Relaxed structures: P4mm BaTiO3(100) on P4/nmm LaOF(001)

5 cells of BaTiO3(100) on 5 of LaOF(001), with [021] along [120]; the film is strained by +2.1% and +0.5% in the plane and −0.5% along its normal. The learned potential PET-MAD placed the film on the substrate, for up to three pairs of terminations. DFT then relaxed up to 6 Å on each side of the interface, with the rest of the substrate held and the rest of the film rigid, and the same atoms of each slab alone.

The interface (25 Ba, 40 F, 40 La, 115 O and 25 Ti atoms), relaxed in r2SCAN+rVV10:
245
Lattice="4.0587 8.1174 0 -8.1174 4.0587 0 0 0 56" pbc="T T F"
F -8.092 4.056 6.986
F -4.033 4.056 6.986
F 0.025 4.056 6.986
F -4.033 8.115 6.986
F 0.025 8.115 6.986
La -0.001 2.022 8.342
La -4.06 6.081 8.342
La -0.001 6.081 8.342
La -4.06 10.14 8.342
La -0.001 10.14 8.342
O -2.03 2.029 9.497
O -6.089 6.087 9.497
O -2.03 6.087 9.497
O 2.029 6.087 9.497
O -2.03 10.146 9.497
O -0.001 0.001 9.737
O -4.059 4.059 9.737
O -0.001 4.06 9.737
O -4.059 8.118 9.737
O -0.001 8.118 9.737
La -6.094 4.058 10.876
La -2.035 4.058 10.876
La 2.024 4.058 10.876
La -2.035 8.117 10.876
La 2.024 8.117 10.876
F 0 0 12.537
F -2.029 2.029 12.537
F -4.059 4.059 12.537
F 0 4.059 12.537
F -6.088 6.088 12.537
F -2.029 6.088 12.537
F 2.029 6.088 12.537
F -4.059 8.117 12.537
F 0 8.117 12.537
F -2.029 10.147 12.537
La -4.059 2.029 14.181
La 0 2.029 14.181
La -4.059 6.088 14.181
La 0 6.088 14.181
La -4.059 10.147 14.181
O 0 0 15.435
O -2.029 2.029 15.435
O -4.059 4.059 15.435
O 0 4.059 15.435
O -6.088 6.088 15.435
O -2.029 6.088 15.435
O 2.029 6.088 15.435
O -4.059 8.117 15.435
O 0 8.117 15.435
O -2.029 10.147 15.435
La -6.088 4.059 16.69
La -2.029 4.059 16.69
La 2.029 4.059 16.69
La -2.029 8.117 16.69
La 2.029 8.117 16.69
F 0 0 18.334
F -2.029 2.029 18.334
F -4.059 4.059 18.334
F 0 4.059 18.334
F -6.088 6.088 18.334
F -2.029 6.088 18.334
F 2.029 6.088 18.334
F -4.059 8.117 18.334
F 0 8.117 18.334
F -2.029 10.147 18.334
La -4.059 2.029 19.978
La 0 2.029 19.978
La -4.059 6.088 19.978
La 0 6.088 19.978
La -4.059 10.147 19.978
O 0 0 21.232
O -2.029 2.029 21.232
O -4.059 4.059 21.232
O 0 4.059 21.232
O -6.088 6.088 21.232
O -2.029 6.088 21.232
O 2.029 6.088 21.232
O -4.059 8.117 21.232
O 0 8.117 21.232
O -2.029 10.147 21.232
La -6.088 4.059 22.487
La -2.029 4.059 22.487
La 2.029 4.059 22.487
La -2.029 8.117 22.487
La 2.029 8.117 22.487
F 0 0 24.131
F -2.029 2.029 24.131
F -4.059 4.059 24.131
F 0 4.059 24.131
F -6.088 6.088 24.131
F -2.029 6.088 24.131
F 2.029 6.088 24.131
F -4.059 8.117 24.131
F 0 8.117 24.131
F -2.029 10.147 24.131
La -4.052 2.038 25.748
La 0.041 2.011 25.795
La -0.019 6.045 25.785
La -4.039 6.126 25.79
La -4.099 10.164 25.777
O -2.021 2.036 27.037
O -0.004 3.997 26.99
O -4.053 4.073 27.027
O -6.028 6.075 26.989
O 1.975 6.093 26.978
O 0.012 8.114 27.006
O -4.052 8.175 26.989
O -2.039 10.153 26.993
O -2.025 6.094 27.16
O 4.054 8.113 27.168
La -6.017 4.001 28.3
La -2.079 3.998 28.3
La -6.08 8.113 28.287
La -1.967 8.207 28.266
La 1.966 8.155 28.276
F -0.111 10.166 29.087
F -0.164 4.807 29.491
F -6.754 5.938 29.523
F 2.626 6.221 29.522
F -3.855 7.502 29.555
O -2.401 3.205 30.859
O -5.412 3.9 30.898
O 1.249 8.53 30.877
O -1.733 8.781 30.928
Ti -3.717 1.959 31.056
O -1.992 6.077 31.275
O 4.003 8.061 31.26
Ti -6.293 5.425 31.398
Ti 2.779 6.747 31.437
Ti -3.053 7.591 31.395
Ti -0.429 4.579 31.456
O 0.448 2.998 31.556
O 0.946 5.704 31.611
O -4.864 6.488 31.583
O -4.351 9.332 31.613
O -3.947 2.029 32.94
Ba -3.493 4.784 33.147
Ba -2.566 10.557 33.1
Ba -1.082 1.625 33.195
Ba -0.223 7.39 33.202
O -0.854 4.527 33.326
O -6.467 5.189 33.303
O 2.515 7.021 33.34
O -3.043 7.689 33.304
Ba -5.891 8.116 33.371
O 0.45 2.902 35.236
O -2.43 3.218 35.23
O -5.203 3.666 35.23
Ti -6.227 5.228 35.246
O 0.859 5.666 35.245
O -4.804 6.43 35.237
Ti 2.749 6.903 35.247
O 1.258 8.615 35.24
O -1.533 8.93 35.238
O -4.363 9.412 35.245
Ti -3.817 2.022 35.32
O -8.041 4.057 35.292
Ti -0.545 4.475 35.254
O -1.946 6.154 35.298
Ti -2.94 7.69 35.252
Ba -1.03 1.623 37.218
O -3.977 2.05 37.219
O -0.731 4.486 37.219
Ba -3.465 4.87 37.218
O -6.413 5.297 37.219
O 2.516 6.921 37.219
Ba -0.218 7.305 37.218
O -3.166 7.732 37.219
Ba -5.9 8.116 37.218
Ba -2.653 10.552 37.218
Ti -3.777 2.017 39.197
O 0.461 2.899 39.196
O -2.376 3.222 39.196
O -5.221 3.711 39.196
O -8.059 4.034 39.196
Ti -0.53 4.453 39.197
Ti -6.212 5.264 39.197
O 0.871 5.657 39.196
O -1.974 6.146 39.196
O -4.812 6.469 39.196
Ti 2.717 6.888 39.197
Ti -2.965 7.699 39.197
O 1.273 8.581 39.196
O -1.565 8.904 39.196
O -4.409 9.393 39.196
Ba -1.03 1.623 41.173
O -3.977 2.05 41.173
O -0.731 4.486 41.173
Ba -3.465 4.87 41.173
O -6.413 5.297 41.173
O 2.516 6.921 41.173
Ba -0.218 7.305 41.173
O -3.166 7.732 41.173
Ba -5.9 8.116 41.173
Ba -2.653 10.552 41.173
Ti -3.777 2.017 43.151
O 0.461 2.899 43.151
O -2.376 3.222 43.151
O -5.221 3.711 43.151
O -8.059 4.034 43.151
Ti -0.53 4.453 43.151
Ti -6.212 5.264 43.151
O 0.871 5.657 43.151
O -1.974 6.146 43.151
O -4.812 6.469 43.151
Ti 2.717 6.888 43.151
Ti -2.965 7.699 43.151
O 1.273 8.581 43.151
O -1.565 8.904 43.151
O -4.409 9.393 43.151
Ba -1.03 1.627 45.101
O -3.978 2.048 45.108
O -0.731 4.483 45.108
Ba -3.465 4.874 45.101
O -6.414 5.295 45.108
O 2.515 6.918 45.108
Ba -0.218 7.309 45.101
O -3.167 7.73 45.108
Ba -5.9 8.121 45.101
Ba -2.654 10.556 45.101
Ti -3.811 2.024 47.138
O 0.502 2.888 47.123
O -2.347 3.229 47.123
O -5.18 3.699 47.123
O -8.029 4.041 47.123
Ti -0.564 4.459 47.138
Ti -6.246 5.271 47.138
O 0.9 5.665 47.123
O -1.933 6.135 47.123
O -4.782 6.476 47.123
Ti 2.683 6.894 47.138
Ti -3 7.706 47.138
O 1.314 8.57 47.123
O -1.535 8.912 47.123
O -4.368 9.381 47.123
Ba -1.018 1.628 48.959
O -3.983 2.046 49.017
O -0.736 4.481 49.017
Ba -3.453 4.875 48.959
O -6.418 5.293 49.017
O 2.511 6.917 49.017
Ba -0.206 7.31 48.959
O -3.171 7.728 49.017
Ba -5.888 8.122 48.959
Ba -2.641 10.557 48.959

The strained slab of P4mm BaTiO3(100) alone (25 Ba, 75 O and 25 Ti atoms), relaxed in r2SCAN+rVV10:
125
Lattice="4.0587 8.1174 0 -8.1174 4.0587 0 0 0 30.72" pbc="T T F"
O 0.416 2.923 6.508
O -2.44 3.225 6.508
O -5.267 3.735 6.508
O 0.807 5.661 6.508
O -2.02 6.17 6.508
O -4.876 6.472 6.508
O 1.227 8.605 6.508
O -1.629 8.907 6.508
O -4.455 9.417 6.508
O -4.064 12.154 6.508
Ti -3.782 2.02 6.619
Ti -0.535 4.456 6.619
Ti -6.218 5.267 6.619
Ti 2.712 6.891 6.619
Ti -2.971 7.702 6.619
Ba -1.04 1.629 8.389
Ba -3.475 4.875 8.389
Ba -0.228 7.311 8.389
Ba -5.91 8.122 8.389
Ba -2.663 10.558 8.389
O -3.978 2.048 8.478
O -0.731 4.484 8.478
O -6.413 5.295 8.478
O 2.516 6.919 8.478
O -3.166 7.731 8.478
Ti -3.769 2.018 10.471
O 0.479 2.905 10.455
O -2.373 3.225 10.454
O -5.203 3.716 10.455
O -8.056 4.037 10.454
Ti -0.522 4.453 10.471
Ti -6.204 5.265 10.471
O 0.873 5.66 10.454
O -1.956 6.152 10.455
O -4.809 6.472 10.454
Ti 2.725 6.888 10.471
Ti -2.957 7.7 10.471
O 1.291 8.587 10.455
O -1.562 8.907 10.454
O -4.391 9.399 10.455
Ba -1.023 1.623 12.418
O -3.971 2.051 12.419
O -0.724 4.486 12.419
Ba -3.459 4.87 12.418
O -6.407 5.298 12.419
O 2.523 6.922 12.419
Ba -0.212 7.306 12.418
O -3.16 7.733 12.419
Ba -5.894 8.117 12.418
Ba -2.647 10.553 12.418
Ti -3.771 2.018 14.397
O 0.467 2.9 14.396
O -2.37 3.223 14.396
O -5.215 3.712 14.396
O -8.052 4.035 14.396
Ti -0.524 4.453 14.397
Ti -6.206 5.265 14.397
O 0.877 5.658 14.396
O -1.968 6.147 14.396
O -4.806 6.47 14.396
Ti 2.723 6.889 14.397
Ti -2.959 7.7 14.397
O 1.279 8.582 14.396
O -1.559 8.905 14.396
O -4.403 9.394 14.396
Ba -1.023 1.623 16.373
O -3.971 2.051 16.373
O -0.724 4.486 16.373
Ba -3.459 4.87 16.373
O -6.407 5.298 16.373
O 2.523 6.922 16.373
Ba -0.212 7.306 16.373
O -3.16 7.733 16.373
Ba -5.894 8.117 16.373
Ba -2.647 10.553 16.373
Ti -3.771 2.018 18.351
O 0.467 2.9 18.351
O -2.37 3.223 18.351
O -5.215 3.712 18.351
O -8.052 4.035 18.351
Ti -0.524 4.453 18.351
Ti -6.206 5.265 18.351
O 0.877 5.658 18.351
O -1.968 6.147 18.351
O -4.806 6.47 18.351
Ti 2.723 6.889 18.351
Ti -2.959 7.7 18.351
O 1.279 8.582 18.351
O -1.559 8.905 18.351
O -4.403 9.394 18.351
Ba -1.024 1.628 20.301
O -3.972 2.049 20.308
O -0.725 4.484 20.308
Ba -3.459 4.875 20.301
O -6.407 5.296 20.308
O 2.522 6.919 20.308
Ba -0.212 7.31 20.301
O -3.161 7.731 20.308
Ba -5.894 8.122 20.301
Ba -2.647 10.557 20.301
Ti -3.805 2.025 22.337
O 0.508 2.888 22.323
O -2.341 3.23 22.323
O -5.174 3.7 22.323
O -8.023 4.042 22.323
Ti -0.558 4.46 22.337
Ti -6.24 5.271 22.337
O 0.906 5.666 22.323
O -1.927 6.135 22.323
O -4.776 6.477 22.323
Ti 2.689 6.895 22.337
Ti -2.994 7.707 22.337
O 1.32 8.571 22.323
O -1.529 8.912 22.323
O -4.362 9.382 22.323
Ba -1.012 1.629 24.159
O -3.977 2.047 24.217
O -0.73 4.482 24.217
Ba -3.447 4.876 24.159
O -6.412 5.294 24.217
O 2.517 6.917 24.217
Ba -0.2 7.311 24.159
O -3.165 7.729 24.217
Ba -5.882 8.123 24.159
Ba -2.635 10.558 24.159

The interface (25 Ba, 40 F, 40 La, 115 O and 25 Ti atoms), relaxed in r2SCAN+rVV10:
245
Lattice="4.0587 8.1174 0 -8.1174 4.0587 0 0 0 56" pbc="T T F"
F -8.092 4.056 6.565
F -4.033 4.056 6.565
F 0.025 4.056 6.565
F -4.033 8.115 6.565
F 0.025 8.115 6.565
La -0.001 2.022 7.921
La -4.06 6.081 7.921
La -0.001 6.081 7.921
La -4.06 10.14 7.921
La -0.001 10.14 7.921
O -2.03 2.029 9.076
O -6.089 6.087 9.076
O -2.03 6.087 9.076
O 2.029 6.087 9.076
O -2.03 10.146 9.076
O -0.001 0.001 9.316
O -4.059 4.059 9.316
O -0.001 4.06 9.316
O -4.059 8.118 9.316
O -0.001 8.118 9.316
La -6.094 4.058 10.455
La -2.035 4.058 10.455
La 2.024 4.058 10.455
La -2.035 8.117 10.455
La 2.024 8.117 10.455
F 0 0 12.116
F -2.029 2.029 12.116
F -4.059 4.059 12.116
F 0 4.059 12.116
F -6.088 6.088 12.116
F -2.029 6.088 12.116
F 2.029 6.088 12.116
F -4.059 8.117 12.116
F 0 8.117 12.116
F -2.029 10.147 12.116
La -4.059 2.029 13.76
La 0 2.029 13.76
La -4.059 6.088 13.76
La 0 6.088 13.76
La -4.059 10.147 13.76
O 0 0 15.015
O -2.029 2.029 15.015
O -4.059 4.059 15.015
O 0 4.059 15.015
O -6.088 6.088 15.015
O -2.029 6.088 15.015
O 2.029 6.088 15.015
O -4.059 8.117 15.015
O 0 8.117 15.015
O -2.029 10.147 15.015
La -6.088 4.059 16.269
La -2.029 4.059 16.269
La 2.029 4.059 16.269
La -2.029 8.117 16.269
La 2.029 8.117 16.269
F 0 0 17.913
F -2.029 2.029 17.913
F -4.059 4.059 17.913
F 0 4.059 17.913
F -6.088 6.088 17.913
F -2.029 6.088 17.913
F 2.029 6.088 17.913
F -4.059 8.117 17.913
F 0 8.117 17.913
F -2.029 10.147 17.913
La -4.059 2.029 19.557
La 0 2.029 19.557
La -4.059 6.088 19.557
La 0 6.088 19.557
La -4.059 10.147 19.557
O 0 0 20.812
O -2.029 2.029 20.812
O -4.059 4.059 20.812
O 0 4.059 20.812
O -6.088 6.088 20.812
O -2.029 6.088 20.812
O 2.029 6.088 20.812
O -4.059 8.117 20.812
O 0 8.117 20.812
O -2.029 10.147 20.812
La -6.088 4.059 22.066
La -2.029 4.059 22.066
La 2.029 4.059 22.066
La -2.029 8.117 22.066
La 2.029 8.117 22.066
F 0 0 23.71
F -2.029 2.029 23.71
F -4.059 4.059 23.71
F 0 4.059 23.71
F -6.088 6.088 23.71
F -2.029 6.088 23.71
F 2.029 6.088 23.71
F -4.059 8.117 23.71
F 0 8.117 23.71
F -2.029 10.147 23.71
La 0.013 6.077 25.294
La -0.018 2.011 25.384
La -4.09 6.13 25.365
La -4.094 10.117 25.396
La 0.004 10.142 25.364
O -6.129 6.042 26.543
O -2.019 6.122 26.512
O 1.999 6.118 26.535
O -2.057 10.125 26.516
O -4.067 4.08 26.617
O -0.014 4.077 26.564
O -2.04 2.021 26.664
O 0.004 8.096 26.652
O -4.086 8.11 26.798
O -4.066 12.139 26.794
La -2.008 4.171 27.83
La 1.994 8.049 27.847
La -5.99 4.004 27.855
La -1.988 8.119 27.861
La 1.892 3.946 28.007
F -0.678 10.06 28.893
F -0.204 3.423 29.178
F -5.672 5.925 29.221
F 2.119 6.061 29.194
F -2.332 6.159 29.224
O -1.435 1.235 31.596
O -3.016 10.206 31.605
O 1.872 3.752 31.662
Ba -0.87 4.132 31.728
O -3.846 4.484 31.655
Ba -6.582 4.983 31.732
O -0.577 7.011 31.66
Ba -3.342 7.262 31.701
Ba -0.116 9.81 31.692
Ba 2.346 6.525 31.777
Ti -1.261 1.252 33.528
O 0.205 2.465 33.53
Ti -3.679 4.478 33.541
O -2.232 5.715 33.55
Ti -0.434 6.966 33.541
Ti -6.102 7.765 33.548
Ti -2.869 10.178 33.526
O -2.608 2.923 33.558
O -5.47 3.271 33.559
O 0.626 5.38 33.575
O -5.057 6.179 33.556
O 3.881 7.815 33.558
O 1.027 8.164 33.588
O -1.813 8.615 33.556
O -4.637 8.959 33.581
O -1.4 1.283 35.548
O 1.833 3.715 35.558
Ba -0.902 4.107 35.57
O -3.845 4.521 35.556
Ba -6.591 4.913 35.568
Ba 2.345 6.546 35.58
O -0.607 6.97 35.565
Ba -3.337 7.35 35.572
Ba -0.096 9.788 35.576
O -3.03 10.213 35.552
Ti -1.212 1.25 37.522
O 0.188 2.455 37.521
O -2.657 2.943 37.521
O -5.494 3.266 37.521
Ti -3.647 4.497 37.522
O 0.59 5.379 37.521
O -2.247 5.702 37.521
O -5.092 6.19 37.521
Ti -0.401 6.932 37.522
Ti -6.083 7.744 37.522
O 3.837 7.814 37.521
O 1 8.137 37.521
O -1.845 8.626 37.521
O -4.682 8.949 37.521
Ti -2.836 10.179 37.522
O -1.413 1.283 39.498
O 1.834 3.718 39.498
Ba -0.9 4.102 39.498
O -3.848 4.53 39.498
Ba -6.582 4.914 39.498
Ba 2.347 6.537 39.498
O -0.601 6.965 39.498
Ba -3.335 7.349 39.498
Ba -0.089 9.784 39.498
O -3.036 10.212 39.498
Ti -1.212 1.25 41.477
O 0.188 2.455 41.476
O -2.657 2.943 41.476
O -5.494 3.266 41.476
Ti -3.647 4.497 41.477
O 0.59 5.379 41.476
O -2.247 5.702 41.476
O -5.092 6.19 41.476
Ti -0.401 6.932 41.477
Ti -6.083 7.744 41.477
O 3.837 7.814 41.476
O 1 8.137 41.476
O -1.845 8.626 41.476
O -4.682 8.949 41.476
Ti -2.836 10.179 41.477
O -1.413 1.283 43.453
O 1.834 3.718 43.453
Ba -0.9 4.102 43.453
O -3.848 4.53 43.453
Ba -6.582 4.914 43.453
Ba 2.347 6.537 43.453
O -0.601 6.965 43.453
Ba -3.335 7.349 43.453
Ba -0.089 9.784 43.453
O -3.036 10.212 43.453
Ti -1.21 1.249 45.402
O 0.183 2.456 45.418
O -2.649 2.951 45.418
O -5.499 3.267 45.418
Ti -3.645 4.496 45.402
O 0.598 5.387 45.418
O -2.252 5.703 45.418
O -5.084 6.199 45.418
Ti -0.398 6.931 45.402
Ti -6.08 7.743 45.402
O 3.845 7.822 45.418
O 0.994 8.138 45.418
O -1.837 8.634 45.418
O -4.688 8.95 45.418
Ti -2.833 10.178 45.402
O -1.415 1.281 47.391
O 1.831 3.716 47.391
O -3.851 4.528 47.391
O -0.604 6.963 47.391
O -3.039 10.21 47.391
Ba -0.91 4.108 47.483
Ba -6.593 4.92 47.483
Ba 2.337 6.544 47.483
Ba -3.346 7.355 47.483
Ba -0.099 9.79 47.483
Ti -1.221 1.254 49.258
Ti -3.656 4.501 49.258
Ti -0.409 6.936 49.258
Ti -6.091 7.747 49.258
Ti -2.844 10.183 49.258
O 0.123 2.455 49.374
O -2.704 2.973 49.374
O -5.559 3.267 49.374
O 0.543 5.408 49.374
O -2.313 5.702 49.374
O -5.139 6.22 49.374
O 3.79 7.843 49.374
O 0.934 8.137 49.374
O -1.892 8.655 49.374
O -4.748 8.949 49.374

The strained slab of P4mm BaTiO3(100) alone (25 Ba, 75 O and 25 Ti atoms), relaxed in r2SCAN+rVV10:
125
Lattice="4.0587 8.1174 0 -8.1174 4.0587 0 0 0 30.72" pbc="T T F"
O -1.454 1.266 6.498
O 1.794 3.701 6.498
O -3.889 4.512 6.498
O -0.641 6.947 6.498
O -3.077 10.194 6.498
Ba -0.929 4.09 6.558
Ba -6.612 4.902 6.558
Ba 2.316 6.525 6.558
Ba -3.366 7.337 6.558
Ba -0.117 9.774 6.558
Ti -1.285 1.241 8.38
O 0.179 2.451 8.397
O -2.655 2.917 8.397
O -5.504 3.262 8.397
Ti -3.72 4.489 8.38
O 0.592 5.353 8.397
O -2.257 5.698 8.397
O -5.09 6.164 8.397
Ti -0.473 6.924 8.379
Ti -6.155 7.735 8.38
O 3.839 7.788 8.396
O 0.991 8.133 8.397
O -1.843 8.599 8.397
O -4.692 8.944 8.397
Ti -2.908 10.17 8.379
O -1.449 1.266 10.402
O 1.798 3.702 10.402
Ba -0.939 4.09 10.418
O -3.884 4.514 10.402
Ba -6.622 4.902 10.418
Ba 2.308 6.526 10.418
O -0.637 6.949 10.402
Ba -3.374 7.338 10.419
Ba -0.128 9.773 10.418
O -3.073 10.196 10.402
Ti -1.248 1.235 12.366
O 0.152 2.44 12.366
O -2.693 2.929 12.366
O -5.53 3.252 12.366
Ti -3.684 4.482 12.366
O 0.554 5.364 12.366
O -2.283 5.687 12.366
O -5.128 6.176 12.366
Ti -0.437 6.917 12.366
Ti -6.119 7.729 12.366
O 3.801 7.799 12.366
O 0.964 8.122 12.366
O -1.881 8.611 12.366
O -4.719 8.934 12.366
Ti -2.872 10.164 12.366
O -1.449 1.268 14.343
O 1.798 3.704 14.343
Ba -0.937 4.088 14.343
O -3.884 4.515 14.343
Ba -6.619 4.899 14.343
Ba 2.31 6.523 14.343
O -0.637 6.95 14.343
Ba -3.372 7.334 14.343
Ba -0.125 9.77 14.343
O -3.073 10.197 14.343
Ti -1.248 1.235 16.321
O 0.152 2.44 16.32
O -2.693 2.929 16.32
O -5.53 3.252 16.32
Ti -3.684 4.482 16.321
O 0.554 5.364 16.32
O -2.283 5.687 16.32
O -5.128 6.176 16.32
Ti -0.437 6.917 16.321
Ti -6.119 7.729 16.321
O 3.801 7.799 16.32
O 0.964 8.122 16.32
O -1.881 8.611 16.32
O -4.719 8.934 16.32
Ti -2.872 10.164 16.321
O -1.449 1.268 18.297
O 1.798 3.704 18.297
Ba -0.937 4.088 18.297
O -3.884 4.515 18.297
Ba -6.619 4.899 18.297
Ba 2.31 6.523 18.297
O -0.637 6.95 18.297
Ba -3.372 7.334 18.297
Ba -0.125 9.77 18.297
O -3.073 10.197 18.297
Ti -1.246 1.234 20.247
Ti -3.681 4.481 20.247
Ti -0.434 6.916 20.247
Ti -6.116 7.728 20.247
Ti -2.869 10.163 20.247
O 0.147 2.441 20.262
O -2.685 2.937 20.262
O -5.536 3.253 20.262
O 0.562 5.372 20.262
O -2.289 5.688 20.262
O -5.12 6.184 20.262
O 3.809 7.807 20.262
O 0.958 8.123 20.262
O -1.873 8.619 20.262
O -4.724 8.935 20.262
O -1.452 1.266 22.235
O 1.795 3.701 22.235
O -3.887 4.513 22.235
O -0.64 6.948 22.235
O -3.075 10.195 22.235
Ba -0.947 4.094 22.328
Ba -6.629 4.905 22.328
Ba 2.3 6.529 22.328
Ba -3.382 7.341 22.328
Ba -0.135 9.776 22.328
Ti -1.257 1.239 24.102
Ti -3.692 4.486 24.102
Ti -0.445 6.921 24.102
Ti -6.128 7.733 24.102
Ti -2.881 10.168 24.102
O 0.086 2.441 24.219
O -2.74 2.958 24.219
O -5.596 3.253 24.219
O 0.507 5.394 24.219
O -2.349 5.688 24.219
O -5.175 6.205 24.219
O 3.754 7.829 24.219
O 0.898 8.123 24.219
O -1.928 8.64 24.219
O -4.784 8.935 24.219
